Relaxed structures from a DFT study of the aqueous cleavage of the Si-O bond of Si(OH)3-OSi(OH)3 (a cluster model of SiO2) by water; no further explicit waters

They can include metastable forms and fragments. Learned potentials proposed many of the starting structures.

The reactants' complex (8 H, 8 O and 2 Si atoms, singlet), relaxed in B3LYP-D4 in a continuum of water:
18
pbc="F F F"
O 0.03 2.108 -0.552
Si 1.274 1.061 -0.476
O 2.363 1.48 -1.619
O 2.05 1.057 0.964
O 0.758 -0.467 -0.685
Si -0.053 -1.748 -0.1
O -1.103 -1.293 1.058
O -0.751 -2.417 -1.419
O 0.94 -2.879 0.54
O -2.205 1.19 0.736
H -0.81 1.859 -0.095
H 2.054 1.678 -2.515
H 2.419 1.887 1.301
H -1.573 -0.429 0.966
H -1.272 -3.227 -1.308
H 1.318 -2.725 1.419
H -3.026 1.221 0.217
H -2.413 1.644 1.569

The products' complex (8 H, 8 O and 2 Si atoms, singlet), relaxed in B3LYP-D4 in a continuum of water:
18
pbc="F F F"
O -1.236 0.745 -1.654
Si 0.129 -0.077 -2
O 1.494 0.644 -1.479
O 0.138 -0.172 -3.626
O 0.114 -1.56 -1.264
Si -0.087 0.146 1.881
O -1.456 0.704 1.163
O 0.254 -1.397 1.505
O -0.274 0.298 3.489
O 1.126 1.065 1.256
H -1.47 0.815 -0.704
H 1.549 0.844 -0.519
H 0.882 -0.603 -4.073
H -2.317 0.356 1.442
H 0.274 -1.621 0.546
H 0.396 -0.059 4.093
H -0.628 -2.154 -1.457
H 1.112 2.024 1.402

An intermediate (8 H, 8 O and 2 Si atoms, singlet), relaxed in B3LYP-D4 in a continuum of water:
18
pbc="F F F"
O -0.151 -2.79 0.653
Si 0.431 -1.72 -0.437
O -0.701 -1.339 -1.591
O 1.697 -2.536 -1.068
O 0.825 -0.281 0.143
Si 0.106 1.201 0.696
O -0.623 0.412 1.975
O -0.737 2.666 1.02
O 1.592 1.966 0.724
O -0.826 1.163 -0.9
H -0.832 -2.484 1.271
H -1.255 -2.006 -2.021
H 2.216 -2.115 -1.769
H -1.17 0.995 2.52
H -0.328 3.462 0.653
H 2.325 1.381 0.482
H -0.965 0.284 -1.364
H -1.605 1.74 -0.987
